Relaxed surfaces of GeCd6Te8 (F-43m)

Miller indices refer to the conventional cell with roughly a = 12.7 Å. A slab's termination, or an adsorbate's site, needn't be the most stable one. Unless it was free, the lattice is the bulk crystal's, which may come from another functional.

A (110) slab (18 Cd, 3 Ge and 24 Te atoms), relaxed in r2SCAN+rVV10:
45
Lattice="8.9525 0 0 0 12.6608 0 0 0 28.4246" pbc="T T F"
Te 0 4.976 7.152
Te 4.476 5.045 7.622
Cd 2.093 3.565 8.175
Cd 6.86 3.565 8.175
Te 2.555 1.269 9.584
Te 6.397 1.269 9.584
Cd 0 6.176 9.75
Te 2.365 7.888 9.651
Te 6.587 7.888 9.651
Ge 4.476 6.371 9.849
Cd 0 0.55 10.145
Cd 2.1 3.04 11.731
Cd 6.852 3.04 11.731
Te 4.476 11.193 11.658
Te 4.476 4.718 11.947
Te 0 11.068 12.093
Te 0 4.771 12.152
Cd 2.494 9.334 12.153
Cd 6.458 9.334 12.153
Te 2.182 1.427 14.212
Te 6.771 1.427 14.212
Cd 4.476 6.626 14.212
Te 1.915 7.607 14.212
Te 7.038 7.607 14.212
Cd 4.476 12.148 14.212
Ge 0 12.591 14.212
Te 0 4.771 16.273
Cd 2.494 9.334 16.272
Cd 6.458 9.334 16.272
Te 0 11.068 16.332
Te 4.476 4.718 16.478
Cd 2.1 3.04 16.694
Cd 6.852 3.04 16.694
Te 4.476 11.193 16.766
Cd 0 0.55 18.28
Ge 4.476 6.371 18.576
Cd 0 6.176 18.675
Te 2.555 1.269 18.841
Te 6.397 1.269 18.841
Te 2.365 7.888 18.774
Te 6.587 7.888 18.774
Cd 2.093 3.565 20.249
Cd 6.86 3.565 20.249
Te 4.476 5.045 20.803
Te 0 4.976 21.272

A (331) slab (24 Cd, 4 Ge and 32 Te atoms), relaxed in r2SCAN+rVV10 with the first 28 atoms held:
60
Lattice="8.9525 0 0 4.4763 19.5115 0 0 0 28.05" pbc="T T F"
Te 4.476 6.2 11.8
Te 6.799 15.859 11.91
Te 11.106 15.859 11.91
Cd 1.992 4.565 12.021
Cd 6.96 4.565 12.021
Te 8.953 6.444 12.146
Cd 4.476 14.039 12.339
Ge 8.953 14.377 12.26
Te 4.476 0.141 12.999
Te 8.953 0.078 13.418
Te 7.022 9.544 13.399
Te 10.883 9.544 13.399
Cd 4.476 8.554 13.632
Cd 6.96 18.028 13.951
Cd 10.945 18.028 13.951
Te 8.953 13.389 14.705
Te 2.153 3.536 14.815
Te 6.799 3.536 14.815
Cd 6.469 11.753 14.925
Cd 11.436 11.753 14.925
Te 4.476 13.633 15.051
Cd 4.476 1.716 15.244
Ge 8.953 2.054 15.164
Te 8.953 7.33 15.904
Te 4.476 7.266 16.322
Te 6.406 16.732 16.303
Te 11.499 16.732 16.303
Cd 8.953 15.742 16.537
Te 8.953 5.384 7.219
Te 4.476 5.599 7.56
Cd 2.141 4.272 8.468
Cd 6.811 4.272 8.468
Te 2.352 8.831 8.926
Te 6.6 8.831 8.926
Cd 8.953 7.21 9.435
Ge 4.476 7.421 9.431
Te 4.476 12.458 10.115
Te 2.563 2.342 10.381
Te 6.389 2.342 10.381
Te 8.953 12.543 10.44
Cd 8.953 1.745 10.962
Cd 6.595 10.901 11.009
Cd 11.31 10.901 11.009
Cd 2.063 5.745 16.804
Cd 6.889 5.745 16.804
Cd 6.938 19.142 17.38
Cd 10.967 19.142 17.38
Te 8.953 1.169 17.639
Te 6.596 10.892 17.738
Te 11.309 10.892 17.738
Ge 4.476 9.409 17.933
Cd 8.953 9.208 17.979
Te 4.476 1.32 18.052
Cd 8.953 3.812 19.024
Te 2.578 4.493 19.313
Te 6.374 4.493 19.313
Cd 2.148 7.062 20.176
Cd 6.804 7.062 20.176
Te 4.476 8.647 20.432
Te 8.953 8.6 20.801

A (111) slab (12 Cd, 2 Ge and 16 Te atoms), relaxed in r2SCAN+rVV10 with the first 15 atoms held:
30
Lattice="8.9525 0 0 -4.4763 7.7531 0 0 0 26.4348" pbc="T T F"
Te 0 0 11.118
Te 4.476 0.356 11.348
Te 2.546 3.699 11.348
Te 6.406 3.699 11.348
Cd 0 2.868 11.935
Cd -1.992 6.319 11.935
Cd 1.992 6.319 11.935
Te 4.476 2.584 14.5
Te 0 2.682 14.911
Te -2.153 6.412 14.911
Te 2.153 6.412 14.911
Ge 0 5.169 15.791
Cd 2.484 1.434 15.991
Cd 6.469 1.434 15.991
Cd 4.476 4.885 15.991
Te 0 5.169 7.295
Te 2.104 1.215 7.486
Te 6.848 1.215 7.486
Te 4.476 5.323 7.486
Ge 0 0 8.459
Cd -2.136 3.936 8.58
Cd 2.136 3.936 8.58
Cd 0 7.635 8.58
Te 0 5.169 18.522
Cd 4.476 0.259 18.794
Te 1.914 1.105 18.778
Te 7.039 1.105 18.778
Cd 2.463 3.747 18.794
Cd 6.49 3.747 18.794
Te 4.476 5.543 18.778
